Relaxed structures: Ir on AlGaAs2(001)

The contact is strained to fit the semiconductor's face, in one or more orientations, and the learned potential PET-MAD chose the terminations. DFT then relaxed each cell, with the semiconductor's middle held.

A periodic cell with two interfaces (Al21As34Ga17Ir63), relaxed in r2SCAN:
135
Lattice="8.0294 0 0 0 8.0294 0 3.912 -0.3239 38.2582" pbc="T T T"
As 2.007 0 0
As 6.022 0 0
As 2.007 4.015 0
As 6.022 4.015 0
Al 2.007 2.007 1.411
Al 6.022 2.007 1.411
Al 2.007 6.022 1.411
Al 6.022 6.022 1.411
As 4.015 2.007 2.822
As 8.029 2.007 2.822
As 4.015 6.022 2.822
As 8.029 6.022 2.822
Ga 4.015 0 4.245
Ga 8.029 0 4.245
Ga 4.015 4.015 4.245
Ga 8.029 4.015 4.245
As 6.004 0.021 5.648
As 6.009 4 5.632
As 2.026 0.021 5.692
As 2.02 3.996 5.693
Al 6.015 6.016 7.009
Al 5.935 2.021 7.083
Al 2.046 6.024 7.089
Al 2.059 2.007 7.175
As 7.965 1.987 8.441
As 8.024 6.034 8.396
As 4.068 5.995 8.51
As 4.035 2.046 8.704
Ga 7.603 4.008 9.774
Ga 7.606 0.005 9.856
Ga 4.75 7.936 9.869
Al 4.633 4.139 10.039
As 8.363 5.851 11.685
As 8.924 2.568 11.89
Ir 6.348 4.334 11.874
Ga 5.772 1.993 11.991
Ir 6.28 7.61 11.954
Ir 8.979 0.171 12.063
As 3.395 7.772 12.089
As 3.27 4.562 12.237
Ir 4.475 6.138 13.675
Ir 1.619 6.059 13.795
Ir 4.612 0.765 13.917
Al 7.036 6.055 13.938
Al 7.306 0.639 14.027
Ir 1.877 3.413 13.983
Ir 4.612 3.439 13.953
Al 2.029 0.837 14.121
Al 7.295 3.43 14.061
Ir 5.957 2.076 15.837
Ir 3.225 4.815 15.802
Ir 3.294 2.135 15.871
Ir 8.588 2.056 15.89
Ir 5.916 4.782 15.872
Ir 8.57 4.768 15.851
Ir 3.233 7.443 15.855
Ir 5.923 7.431 15.867
Ir 8.583 7.445 15.882
Ir 1.923 0.748 17.799
Ir 7.25 0.74 17.798
Ir 4.581 0.752 17.82
Ir 4.584 3.436 17.838
Ir 7.254 3.445 17.809
Ir 1.922 3.452 17.797
Ir 1.935 6.105 17.81
Ir 4.586 6.105 17.845
Ir 7.252 6.105 17.796
Ir 8.585 2.095 19.739
Ir 5.93 4.77 19.749
Ir 3.23 2.097 19.751
Ir 5.913 2.088 19.765
Ir 3.248 4.768 19.762
Ir 8.606 4.769 19.774
Ir 5.924 7.444 19.812
Ir 8.604 7.446 19.772
Ir 3.242 7.452 19.755
Ir 4.572 0.761 21.738
Ir 7.265 0.763 21.718
Ir 9.943 0.765 21.745
Ir 4.577 3.431 21.745
Ir 7.261 3.431 21.738
Ir 9.947 3.441 21.729
Ir 4.573 6.088 21.741
Ir 7.274 6.096 21.725
Ir 9.947 6.11 21.732
Ir 5.92 7.431 23.615
Ir 3.233 2.113 23.704
Ir 5.915 2.089 23.657
Ir 8.613 2.126 23.668
Ir 3.234 4.751 23.718
Ir 5.916 4.753 23.677
Ir 8.595 4.753 23.688
Ir 3.252 7.441 23.685
Ir 8.605 7.437 23.669
Ir 7.293 0.767 25.513
Ir 4.573 0.738 25.648
Ir 9.915 0.786 25.585
Ir 4.605 6.108 25.623
Ir 7.237 6.121 25.583
Ir 9.905 6.103 25.608
Ir 4.588 3.421 25.657
Ir 7.264 3.432 25.655
Ir 9.923 3.455 26.135
As 6.084 -0.227 27.289
Al 8.469 1.911 27.367
Al 3.384 2.008 27.403
Al 3.395 4.885 27.414
Al 8.511 5.027 27.412
Ga 2.924 7.452 27.385
As 5.946 3.209 27.754
Ir 5.968 5.582 28.134
As 4.024 5.645 29.681
As 7.898 5.581 29.711
As 8.674 1.644 29.825
As 3.17 1.686 29.85
Ga 8.019 7.609 31.095
Ga 3.878 7.657 31.126
Ga 3.839 3.711 31.19
Ga 7.978 3.66 31.172
As 5.915 3.643 32.541
As 5.949 7.727 32.493
As 9.949 7.664 32.613
As 9.919 3.713 32.655
Al 5.919 1.683 34.003
Al 9.934 1.683 34.003
Al 5.919 5.698 34.003
Al 9.934 5.698 34.003
As 3.912 1.683 35.414
As 7.927 1.683 35.414
As 3.912 5.698 35.414
As 7.927 5.698 35.414
Ga 3.912 3.691 36.836
Ga 7.927 3.691 36.836
Ga 3.912 7.705 36.836
Ga 7.927 7.705 36.836

A periodic cell with two interfaces (Al21As32Ga18Ir57), relaxed in r2SCAN:
128
Lattice="4.0147 4.0147 0 -8.0294 8.0294 0 2.39 -4.9917 36.768" pbc="T T T"
As -2.007 4.015 0
As 2.007 4.015 0
As -6.022 8.029 0
As -2.007 8.029 0
Al -2.007 2.007 1.411
Al 2.007 2.007 1.411
Al -6.022 6.022 1.411
Al -2.007 6.022 1.411
As 0 2.007 2.822
As -4.015 6.022 2.822
As 0 6.022 2.822
As -4.015 10.037 2.822
Ga 0 0 4.245
Ga -4.015 4.015 4.245
Ga 0 4.015 4.245
Ga -4.015 8.029 4.245
As 2.015 4.033 5.654
As -1.999 4.059 5.658
As -6.022 8.02 5.693
As -2.021 8.056 5.668
Al -2.059 2.042 7.044
Al 2.014 2.031 7.053
Al -6.025 6.016 7.138
Al -1.94 6.072 7.102
As -0.013 2.164 8.428
As -3.975 6.007 8.501
As 0.052 6.288 8.545
As -4.067 10.133 8.576
Ga -0.419 4.238 9.763
Ga -0.17 0.236 9.874
Ga -4.001 8.039 9.876
Ga -3.608 4.602 10.617
As -1.773 6.84 11.069
As -6.119 7.128 11.269
As -2.052 1.85 11.547
Ir -1.464 4.428 11.949
Ir -0.033 0.579 12.278
As 1.779 2.325 12.3
Ir -5.488 4.94 12.295
Ir -3.893 7.347 12.288
Ir 1.272 4.405 13.482
Ga 4.008 1.387 13.6
Al -0.776 2.55 13.646
Al -3.413 4.86 13.63
Ir 1.766 -0.788 13.72
Al -1.393 6.809 13.678
Ir 1.543 1.797 14.735
Al -0.507 -0.101 14.903
Ir -1.095 4.633 14.865
Ir -3.136 2.565 14.991
Ir -3.777 7.15 14.974
Ir -5.694 5.153 15.064
Ir 1.243 4.227 16.219
Ir 1.936 -0.471 16.306
Ir 3.895 1.539 16.264
Ir -0.734 2.193 16.276
Ir -3.378 4.898 16.331
Ir -1.484 6.876 16.355
Ir -0.432 -0.162 17.609
Ir 1.609 1.89 17.584
Ir -3.078 2.521 17.63
Ir -1.087 4.526 17.66
Ir -5.79 5.199 17.668
Ir -3.792 7.23 17.68
Ir 1.897 -0.481 19.022
Ir 3.936 1.528 19.012
Ir -0.771 2.169 18.996
Ir 1.285 4.217 18.97
Ir -3.417 4.891 19.012
Ir -1.463 6.875 19.02
Ir 1.577 1.877 20.275
Ir -3.108 2.535 20.309
Ir -1.079 4.538 20.336
Ir -5.765 5.221 20.342
Ir -0.415 -0.153 20.352
Ir -3.774 7.218 20.369
Ir 1.917 -0.476 21.689
Ir 3.933 1.527 21.681
Ir -0.77 2.189 21.66
Ir 1.257 4.213 21.667
Ir -3.427 4.863 21.668
Ir -1.421 6.888 21.653
Ir 1.576 1.881 22.982
Ir -3.15 2.571 23.039
Ir -1.072 4.506 23.015
Ir -3.813 7.186 23.046
Ir -0.389 -0.173 23.073
Ir -5.757 5.218 23.061
Ir 1.33 4.24 24.322
Ir -1.493 6.865 24.318
Ir 1.907 -0.441 24.399
Ir 3.911 1.499 24.387
Ir -3.346 4.858 24.423
Ir -0.744 2.234 24.539
Al 1.548 1.953 25.545
Al -0.903 4.508 25.619
Ir 4.235 -0.874 25.735
Ir -3.237 2.496 25.687
Ir 2.249 -2.808 25.796
Ir -0.395 -0.186 25.801
As -1.378 1.702 26.945
Al -1.492 6.863 26.871
Ga 1.936 -0.508 27.046
Al -3.541 4.815 26.976
Al 4.254 1.056 27.223
As 2.494 2.576 27.742
As -1.511 4.687 28.319
As 2.404 -3.141 28.491
Ga 2.305 -0.84 29.562
Ga -1.567 2.355 29.74
Ga -1.614 6.72 29.777
Ga -1.649 -0.208 29.87
As 4.335 -0.977 31.049
As 0.374 -0.948 31.099
As -3.593 3.014 31.087
As 0.388 3.034 31.105
Al 0.383 1.03 32.513
Al 4.397 1.03 32.513
Al -3.632 5.045 32.513
Al 0.383 5.045 32.513
As 2.39 -2.984 33.924
As -1.625 1.03 33.924
As 2.39 1.03 33.924
As -1.625 5.045 33.924
Ga 2.39 -0.977 35.346
Ga -1.625 3.038 35.346
Ga 2.39 3.038 35.346
Ga -1.625 7.052 35.346

A periodic cell with two interfaces (Al21As31Ga16Ir59), relaxed in r2SCAN:
127
Lattice="8.0294 0 0 0 8.0294 0 2.9587 -2.0968 36.5714" pbc="T T T"
As 2.007 0 0
As 6.022 0 0
As 2.007 4.015 0
As 6.022 4.015 0
Al 2.007 2.007 1.411
Al 6.022 2.007 1.411
Al 2.007 6.022 1.411
Al 6.022 6.022 1.411
As 4.015 2.007 2.822
As 8.029 2.007 2.822
As 4.015 6.022 2.822
As 8.029 6.022 2.822
Ga 4.015 0 4.245
Ga 8.029 0 4.245
Ga 4.015 4.015 4.245
Ga 8.029 4.015 4.245
As 2.008 4.035 5.641
As 2.011 -0.008 5.685
As 6.027 -0.026 5.668
As 6.019 4.069 5.667
Al 6.033 2.022 7.004
Al 2.042 2.046 7.057
Al 1.997 5.995 7.121
Al 6.016 6.042 7.184
As 4.073 1.98 8.431
As 8.026 2.124 8.394
As 3.973 5.991 8.603
As 8.051 6.066 8.611
Ga 3.574 0.049 9.939
Ga 8.184 0.197 9.894
Ga 4.139 3.915 9.975
Ga 8.072 4.013 10.024
As 5.884 -0.299 11.175
As 2.115 3.289 11.269
As 6.094 3.988 11.542
Ir 1.932 0.827 11.602
As 8.523 6.794 12.432
Al 4.306 1.374 12.478
Al 7.852 1.603 12.51
Ir 6.301 -0.185 13.614
Ir 2.097 2.646 13.691
Ir 6.082 2.678 13.727
Al 6.054 5.279 13.764
Al 2.247 -0.017 13.908
Al 2.177 5.155 13.883
Ir 4.191 1.249 15.017
Ir 4.119 6.577 15.009
Ir 8.215 6.579 15.016
Ir 8.14 1.274 15.067
Ir 4.116 3.909 15.097
Ir 8.152 3.91 15.088
Ir 6.152 -0.096 16.334
Ir 2.133 -0.089 16.433
Ir 2.137 2.574 16.357
Ir 6.139 2.596 16.395
Ir 2.136 5.274 16.42
Ir 6.16 5.261 16.401
Ir 4.15 1.247 17.73
Ir 8.159 1.249 17.742
Ir 8.15 3.929 17.737
Ir 4.143 6.602 17.73
Ir 8.16 6.606 17.734
Ir 4.163 3.928 17.75
Ir 2.137 -0.092 19.127
Ir 6.151 -0.088 19.073
Ir 2.14 2.587 19.092
Ir 6.157 2.582 19.106
Ir 2.133 5.265 19.111
Ir 6.149 5.273 19.093
Ir 8.155 1.249 20.429
Ir 4.16 1.252 20.422
Ir 4.137 3.926 20.433
Ir 8.172 3.922 20.423
Ir 4.157 6.607 20.409
Ir 8.152 6.598 20.429
Ir 6.153 5.262 21.741
Ir 2.145 -0.087 21.79
Ir 6.156 -0.086 21.782
Ir 2.137 2.589 21.761
Ir 6.149 2.594 21.762
Ir 2.138 5.261 21.751
Ir 4.125 1.251 23.116
Ir 8.153 1.255 23.115
Ir 4.129 6.604 23.115
Ir 8.154 6.598 23.121
Ir 4.142 3.931 23.153
Ir 8.145 3.928 23.153
Ir 2.131 2.58 24.433
Ir 6.147 2.567 24.424
Ir 2.134 5.277 24.435
Ir 6.15 5.282 24.422
Ir 2.138 -0.087 24.484
Ir 6.161 -0.089 24.451
Ir 4.12 -1.41 25.801
Ir 8.154 -1.379 25.778
Ir 4.127 1.239 25.802
Ir 8.15 1.21 25.782
Ir 4.266 3.928 25.915
Ir 8.251 3.926 25.904
Al 10.079 2.347 26.912
Al 6.143 2.475 26.919
Al 6.142 5.38 26.914
Al 10.077 5.494 26.91
Ir 6.251 -0.09 27.393
As 3.855 -0.09 27.936
As 3.497 3.925 28.304
As 7.564 3.928 28.381
Ga 6.937 -1.636 29.291
Ga 6.936 1.453 29.292
Ga 3.011 1.783 29.587
Ga 3.012 6.067 29.587
As 8.925 1.85 30.833
As 8.926 6.001 30.833
As 5.058 1.897 30.922
As 5.059 5.952 30.922
Al 4.966 -0.089 32.316
Al 8.981 -0.089 32.316
Al 4.966 3.925 32.316
Al 8.981 3.925 32.316
As 2.959 -0.089 33.727
As 6.973 -0.089 33.727
As 2.959 3.925 33.727
As 6.973 3.925 33.727
Ga 2.959 1.918 35.149
Ga 6.973 1.918 35.149
Ga 2.959 5.933 35.149
Ga 6.973 5.933 35.149

A periodic cell with two interfaces (Al31As52Ga25Ir89), relaxed in r2SCAN:
197
Lattice="-8.0294 0 0 -4.0147 -12.0441 0 -3.0085 -6.0134 38.3712" pbc="T T T"
As -10.037 -8.029 0
As -6.022 -8.029 0
As -6.022 -4.015 0
As -2.007 -4.015 0
As -6.022 0 0
As -2.007 0 0
Al -10.037 -10.037 1.411
Al -6.022 -10.037 1.411
Al -10.037 -6.022 1.411
Al -6.022 -6.022 1.411
Al -6.022 -2.007 1.411
Al -2.007 -2.007 1.411
As -8.029 -10.037 2.822
As -4.015 -10.037 2.822
As -8.029 -6.022 2.822
As -4.015 -6.022 2.822
As -8.029 -2.007 2.822
As -4.015 -2.007 2.822
Ga -12.044 -12.044 4.245
Ga -8.029 -12.044 4.245
Ga -8.029 -8.029 4.245
Ga -4.015 -8.029 4.245
Ga -8.029 -4.015 4.245
Ga -4.015 -4.015 4.245
As -10.047 -12.069 5.668
As -6.012 -12.069 5.668
As -10.038 -8.041 5.66
As -6.021 -8.041 5.659
As -6.025 -4.005 5.669
As -2.005 -4.005 5.669
Al -10.054 -10.057 7.065
Al -6.006 -10.056 7.064
Al -10.023 -6.026 7.055
Al -6.034 -6.026 7.056
Al -6.046 -2.015 7.124
Al -1.982 -2.015 7.124
As -8.03 -10.048 8.428
As -4.014 -6.059 8.441
As -4.016 -10.117 8.519
As -8.029 -5.972 8.484
As -4.014 -1.996 8.49
As -8.029 -2.037 8.615
Ga -4.013 -8.068 9.84
Ga -8.03 -8.022 9.786
Ga -4.009 -4.051 9.829
Ga -8.03 -12.004 9.894
Ga -12.046 -12.072 10.067
Ga -8.025 -4.064 10.07
As -10.003 -8.076 11.309
As -6.055 -8.072 11.306
As -9.953 -12.011 11.406
As -6.109 -12.011 11.41
As -5.871 -4.079 11.399
As -2.148 -4.081 11.399
Al -9.5 -14.011 12.829
Al -6.549 -14.017 12.831
Al -9.75 -10.03 12.946
Al -6.303 -10.021 12.943
Al -5.532 -6.084 12.891
Al -2.484 -6.086 12.893
Al -8.026 -7.504 13.057
As -8.022 -2.755 13.188
Ir -8.023 -9.233 14.741
Ir -8.026 -13.954 14.834
Ir -4.011 -6.69 14.802
Ir -10.693 -13.914 15.027
Ir -5.352 -13.91 15.022
Ir -9.372 -11.558 15.013
Ir -6.675 -11.563 15.014
Ir -10.745 -9.131 15.012
Ir -5.303 -9.129 15.004
Ir -9.36 -6.676 15
Ir -6.686 -6.679 14.994
Ir -8.026 -4.312 15.017
Ir -5.338 -4.315 15.012
Ir -2.684 -4.313 15.017
Ir -12.038 -11.503 15.051
Ir -10.706 -12.358 17.211
Ir -8.032 -12.38 17.208
Ir -5.359 -12.353 17.213
Ir -4.009 -9.96 17.247
Ir -9.361 -9.942 17.175
Ir -6.686 -9.938 17.181
Ir -8.029 -7.577 17.188
Ir -10.7 -7.531 17.184
Ir -5.358 -7.537 17.183
Ir -9.371 -5.126 17.22
Ir -6.689 -5.132 17.222
Ir -4.016 -5.148 17.197
Ir -5.343 -2.731 17.208
Ir -2.678 -2.727 17.214
Ir -8.025 -2.759 17.252
Ir -12.046 -13.189 19.409
Ir -9.369 -13.187 19.406
Ir -6.692 -13.192 19.421
Ir -10.702 -10.776 19.437
Ir -8.03 -10.778 19.397
Ir -5.359 -10.77 19.431
Ir -9.375 -8.383 19.398
Ir -6.692 -8.376 19.401
Ir -4.017 -8.369 19.401
Ir -8.03 -5.969 19.39
Ir -5.344 -5.954 19.418
Ir -2.685 -5.958 19.417
Ir -9.373 -3.556 19.441
Ir -6.688 -3.559 19.442
Ir -4.021 -3.555 19.414
Ir -10.709 -14.021 21.631
Ir -8.035 -14.012 21.622
Ir -5.372 -14.004 21.629
Ir -12.057 -11.606 21.612
Ir -9.373 -11.623 21.633
Ir -6.7 -11.603 21.643
Ir -10.708 -9.182 21.631
Ir -8.039 -9.194 21.611
Ir -5.362 -9.192 21.632
Ir -9.376 -6.766 21.625
Ir -6.702 -6.791 21.61
Ir -4.025 -6.79 21.622
Ir -8.042 -4.395 21.639
Ir -5.359 -4.391 21.657
Ir -2.683 -4.38 21.66
Ir -9.386 -14.851 23.819
Ir -12.064 -14.846 23.828
Ir -10.728 -12.433 23.832
Ir -5.368 -12.416 23.849
Ir -9.379 -10.019 23.815
Ir -6.701 -10.018 23.84
Ir -4.03 -10.032 23.812
Ir -10.724 -7.601 23.842
Ir -8.043 -7.624 23.81
Ir -5.366 -7.605 23.825
Ir -6.697 -14.848 23.864
Ir -8.027 -12.441 23.863
Ir -9.374 -5.203 23.88
Ir -6.695 -5.218 23.878
Ir -4.031 -5.226 23.889
Al -10.742 -15.645 25.969
Ir -12.047 -13.264 26.031
Ir -10.71 -10.834 26.032
Ir -9.378 -8.402 26.048
Ir -6.703 -8.395 26.032
Ir -4.029 -8.394 26.028
Ir -8.036 -6.078 26.044
Ir -13.334 -15.698 26.107
Ir -8.093 -15.676 26.05
Ir -6.673 -13.308 26.133
Ir -9.418 -13.208 26.068
Ir -5.393 -10.874 26.142
Ir -8.094 -10.826 26.054
Ir -10.708 -6.036 26.108
Ir -5.37 -6.003 26.259
As -8.105 -14.116 27.915
As -11.937 -9.951 27.891
Ga -6.996 -9.915 28.012
Al -9.379 -11.767 28.14
Al -5.245 -12.448 28.153
Al -5.149 -7.536 28.205
As -9.046 -4.758 28.243
Al -9.234 -7.363 28.267
Al -4.829 -4.641 28.272
As -10.935 -16.111 29.678
As -11.214 -12.096 29.791
As -7.172 -11.96 29.822
As -7.15 -7.977 29.765
As -6.986 -16.182 29.919
As -11.144 -7.847 29.853
Ga -11.024 -14.101 31.199
Ga -11.107 -9.997 31.189
Ga -7.025 -14.061 31.257
Ga -7.064 -9.982 31.32
Ga -6.98 -5.935 31.269
Ga -2.954 -6.025 31.43
As -13.029 -14.055 32.666
As -9.042 -14.055 32.676
As -9.106 -10.019 32.678
As -5.031 -10.011 32.693
As -8.951 -6.015 32.742
As -5.016 -6.013 32.734
Al -13.045 -16.05 34.116
Al -9.031 -16.05 34.116
Al -9.031 -12.035 34.116
Al -5.016 -12.035 34.116
Al -9.031 -8.021 34.116
Al -5.016 -8.021 34.116
As -11.038 -16.05 35.527
As -7.023 -16.05 35.527
As -11.038 -12.035 35.527
As -7.023 -12.035 35.527
As -11.038 -8.021 35.527
As -7.023 -8.021 35.527
Ga -11.038 -14.043 36.949
Ga -7.023 -14.043 36.949
Ga -11.038 -10.028 36.949
Ga -7.023 -10.028 36.949
Ga -7.023 -6.013 36.949
Ga -3.009 -6.013 36.949
